Relaxed surfaces of InIrB2O6 (R-3)

Miller indices refer to the conventional cell with roughly a = 4.8 Å, c = 15.1 Å. A slab's termination, or an adsorbate's site, needn't be the most stable one. Unless it was free, the lattice is the bulk crystal's, which may come from another functional.

A (10-14) slab with CO added as an adsorbate (12 B, 1 C, 6 In, 6 Ir and 37 O atoms), relaxed in r2SCAN with the first 20 atoms held:
62
Lattice="4.7648 7.4514 0 -4.7648 7.4514 0 0 0 21.6045" pbc="T T F"
O 0.696 2.966 6.035
O -0.759 6.733 5.962
O 4.007 6.733 5.963
O 0.696 10.417 6.034
B -0.108 0.192 6.706
O -1.418 3.865 6.707
B -0.109 7.644 6.705
O -3.47 7.693 6.71
O 1.293 7.693 6.708
O -1.419 11.317 6.707
B -0.016 3.841 6.762
Ir -2.448 9.506 6.79
Ir 2.317 9.506 6.79
B -0.017 11.292 6.761
In -2.378 5.814 6.863
In 2.387 5.815 6.862
O 0.62 4.79 7.588
O -0.773 8.512 7.575
O 3.992 8.511 7.576
O 0.62 12.241 7.588
O -3.015 9.8 8.657
O 1.743 9.786 8.659
O -1.679 6.053 8.881
O 3.092 6.065 8.883
B -2.355 10.735 9.434
B 2.404 10.721 9.432
O -0.995 3.273 9.528
Ir -0.009 5.084 9.547
O -0.993 10.742 9.517
Ir 0 12.544 9.544
In 0.007 1.354 9.553
O -3.768 6.898 9.575
O 0.986 6.89 9.578
In -0.033 8.799 9.558
B -2.394 6.912 9.671
B 2.348 6.896 9.665
O 1.662 4.107 10.221
O 1.664 11.56 10.212
O 3.009 7.83 10.447
O -1.762 7.838 10.459
O -0.648 5.391 11.508
O 0.759 9.125 11.528
O -0.631 12.833 11.506
O 0.759 1.656 11.574
In -2.405 4.359 12.221
In 2.362 4.376 12.23
B 0 6.34 12.316
Ir 2.427 8.124 12.308
B -0.011 13.784 12.334
O -1.316 2.488 12.399
B 0.081 2.556 12.407
O -3.37 6.319 12.37
O 1.402 6.318 12.364
Ir -2.367 8.138 12.447
O -1.314 9.946 12.392
B 0.094 9.99 12.396
O 0.72 3.491 13.127
O -0.677 7.222 13.067
O 4.036 7.19 13.073
O 0.738 10.909 13.135
C -2.871 8.385 14.18
O -3.161 8.508 15.277

A (10-14) slab with H2O added as an adsorbate (12 B, 2 H, 6 In, 6 Ir and 37 O atoms), relaxed in r2SCAN with the first 20 atoms held:
63
Lattice="4.7648 7.4514 0 -4.7648 7.4514 0 0 0 21.6045" pbc="T T F"
O 0.696 2.966 6.035
O -0.759 6.733 5.962
O 4.007 6.733 5.963
O 0.696 10.417 6.034
B -0.108 0.192 6.706
O -1.418 3.865 6.707
B -0.109 7.644 6.705
O -3.47 7.693 6.71
O 1.293 7.693 6.708
O -1.419 11.317 6.707
B -0.016 3.841 6.762
Ir -2.448 9.506 6.79
Ir 2.317 9.506 6.79
B -0.017 11.292 6.761
In -2.378 5.814 6.863
In 2.387 5.815 6.862
O 0.62 4.79 7.588
O -0.773 8.512 7.575
O 3.992 8.511 7.576
O 0.62 12.241 7.588
O -3.014 9.803 8.658
O 1.748 9.783 8.661
O -1.678 6.033 8.874
O 3.098 6.074 8.885
B -2.352 10.733 9.436
B 2.404 10.724 9.433
In 0.001 1.353 9.542
O -0.998 3.276 9.523
O -0.99 10.742 9.518
Ir -0.001 12.547 9.547
Ir -0.005 5.08 9.552
O -3.76 6.897 9.578
O 0.991 6.885 9.593
In -0.017 8.802 9.56
B -2.387 6.901 9.659
B 2.352 6.894 9.679
O 1.667 4.108 10.227
O 1.659 11.555 10.216
O -1.723 7.816 10.431
O 3.011 7.825 10.468
O 0.728 1.678 11.533
O -0.624 5.355 11.529
O -0.653 12.851 11.51
O 0.749 9.112 11.55
In -2.419 4.376 12.228
In 2.347 4.367 12.234
B -0.017 6.334 12.348
Ir -2.371 8.13 12.336
Ir 2.416 8.124 12.33
B -0.009 13.776 12.337
O -1.329 2.497 12.42
B 0.065 2.545 12.392
O -3.38 6.31 12.381
O 1.394 6.313 12.414
O -1.326 9.953 12.397
B 0.076 9.991 12.407
O -0.728 7.2 13.071
O 4.056 7.194 13.106
O 0.729 10.911 13.142
O 0.745 3.407 13.19
H -4.057 7.978 14.137
O -3.174 8.409 14.246
H -3.374 9.369 14.287

A (10-14) slab with H2O added as an adsorbate (12 B, 2 H, 6 In, 6 Ir and 37 O atoms), relaxed in r2SCAN with the first 20 atoms held:
63
Lattice="4.7648 7.4514 0 -4.7648 7.4514 0 0 0 21.6045" pbc="T T F"
O 0.696 2.966 6.035
O -0.759 6.733 5.962
O 4.007 6.733 5.963
O 0.696 10.417 6.034
B -0.108 0.192 6.706
O -1.418 3.865 6.707
B -0.109 7.644 6.705
O -3.47 7.693 6.71
O 1.293 7.693 6.708
O -1.419 11.317 6.707
B -0.016 3.841 6.762
Ir -2.448 9.506 6.79
Ir 2.317 9.506 6.79
B -0.017 11.292 6.761
In -2.378 5.814 6.863
In 2.387 5.815 6.862
O 0.62 4.79 7.588
O -0.773 8.512 7.575
O 3.992 8.511 7.576
O 0.62 12.241 7.588
O -3.015 9.795 8.658
O 1.751 9.817 8.663
O -1.676 6.06 8.883
O 3.097 6.055 8.882
B -2.357 10.73 9.434
In -0.009 1.363 9.542
O -0.992 3.287 9.529
Ir -0.003 5.09 9.545
In 0.003 8.816 9.541
O -0.995 10.735 9.523
B 2.407 10.743 9.464
O -3.779 6.89 9.589
O 0.991 6.89 9.573
Ir 0.004 12.534 9.563
B -2.416 6.889 9.671
B 2.353 6.888 9.662
O 1.662 4.109 10.219
O 1.67 11.561 10.266
O -1.755 7.827 10.444
O 3.009 7.824 10.441
O 0.767 1.667 11.521
O -0.635 5.399 11.485
O 0.736 9.087 11.526
O -0.642 12.838 11.518
In 2.365 4.351 12.224
B 0.003 6.34 12.294
Ir -2.343 8.116 12.305
Ir 2.428 8.109 12.304
B -0.006 13.79 12.344
O -1.31 2.453 12.389
B 0.077 2.5 12.394
In -2.408 4.367 12.363
O -3.378 6.317 12.397
O 1.4 6.297 12.391
O -1.339 9.923 12.365
B 0.068 9.962 12.385
O -0.71 7.194 13.067
O 4.042 7.21 13.074
O 0.698 10.856 13.145
O 0.732 3.41 13.169
H -0.466 4.238 14.076
O -1.325 4.704 14.278
H -1.113 5.655 14.295

A (10-14) slab with H2O added as an adsorbate (12 B, 2 H, 6 In, 6 Ir and 37 O atoms), relaxed in r2SCAN with the first 20 atoms held:
63
Lattice="4.7648 7.4514 0 -4.7648 7.4514 0 0 0 21.6045" pbc="T T F"
O 0.696 2.966 6.035
O -0.759 6.733 5.962
O 4.007 6.733 5.963
O 0.696 10.417 6.034
B -0.108 0.192 6.706
O -1.418 3.865 6.707
B -0.109 7.644 6.705
O -3.47 7.693 6.71
O 1.293 7.693 6.708
O -1.419 11.317 6.707
B -0.016 3.841 6.762
Ir -2.448 9.506 6.79
Ir 2.317 9.506 6.79
B -0.017 11.292 6.761
In -2.378 5.814 6.863
In 2.387 5.815 6.862
O 0.62 4.79 7.588
O -0.773 8.512 7.575
O 3.992 8.511 7.576
O 0.62 12.241 7.588
O -3.013 9.805 8.658
O 1.747 9.785 8.66
O -1.677 6.034 8.874
O 3.098 6.074 8.884
B -2.351 10.734 9.437
B 2.405 10.724 9.433
In 0.003 1.353 9.541
O -0.997 3.277 9.522
O -0.99 10.743 9.518
Ir 0 12.547 9.547
Ir -0.004 5.08 9.552
O -3.759 6.898 9.576
O 0.993 6.885 9.593
In -0.016 8.803 9.559
B -2.385 6.902 9.658
B 2.353 6.894 9.678
O 1.668 4.109 10.227
O 1.66 11.555 10.217
O -1.721 7.817 10.429
O 3.013 7.824 10.466
O 0.73 1.681 11.531
O -0.622 5.355 11.528
O 0.75 9.114 11.549
O -0.651 12.853 11.51
In -2.418 4.378 12.227
In 2.349 4.368 12.233
B -0.014 6.335 12.346
Ir -2.368 8.132 12.335
Ir 2.418 8.127 12.327
B -0.007 13.78 12.336
O -1.328 2.5 12.417
B 0.066 2.547 12.39
O -3.378 6.313 12.38
O 1.396 6.314 12.411
O -1.323 9.956 12.398
B 0.078 9.994 12.407
O -0.727 7.202 13.068
O 4.058 7.198 13.103
O 0.733 10.912 13.143
O 0.747 3.408 13.19
H -4.035 7.972 14.156
O -3.162 8.424 14.245
H -3.381 9.381 14.263

A (10-14) slab (12 B, 6 In, 6 Ir and 36 O atoms), relaxed in r2SCAN with the first 20 atoms held:
60
Lattice="4.7648 7.4514 0 -4.7648 7.4514 0 0 0 21.6045" pbc="T T F"
O 0.696 2.966 6.035
O -0.759 6.733 5.962
O 4.007 6.733 5.963
O 0.696 10.417 6.034
B -0.108 0.192 6.706
O -1.418 3.865 6.707
B -0.109 7.644 6.705
O -3.47 7.693 6.71
O 1.293 7.693 6.708
O -1.419 11.317 6.707
B -0.016 3.841 6.762
Ir -2.448 9.506 6.79
Ir 2.317 9.506 6.79
B -0.017 11.292 6.761
In -2.378 5.814 6.863
In 2.387 5.815 6.862
O 0.62 4.79 7.588
O -0.773 8.512 7.575
O 3.992 8.511 7.576
O 0.62 12.241 7.588
O -3.016 9.797 8.657
O 1.749 9.796 8.657
O -1.675 6.059 8.884
O 3.09 6.06 8.883
B -2.358 10.732 9.435
B 2.407 10.732 9.435
O -0.995 3.283 9.52
O -0.995 10.735 9.519
In -0.005 1.36 9.55
Ir -0.004 5.086 9.551
O -3.779 6.889 9.583
O 0.986 6.889 9.582
In -0.005 8.812 9.551
Ir -0.005 12.537 9.551
B -2.416 6.891 9.668
B 2.349 6.891 9.667
O 1.666 4.112 10.22
O 1.665 11.563 10.219
O -1.758 7.826 10.445
O 3.006 7.828 10.444
O 0.762 1.66 11.526
O -0.628 5.38 11.515
O 0.763 9.112 11.526
O -0.63 12.834 11.514
In -2.396 4.357 12.239
In 2.367 4.358 12.24
B 0.008 6.331 12.34
Ir -2.327 8.118 12.311
Ir 2.439 8.118 12.312
B 0.008 13.783 12.34
O -1.303 2.48 12.396
B 0.099 2.527 12.399
O -3.355 6.307 12.395
O 1.41 6.308 12.395
O -1.304 9.931 12.392
B 0.097 9.98 12.395
O 0.751 3.436 13.143
O -0.706 7.206 13.066
O 4.059 7.205 13.068
O 0.748 10.892 13.138
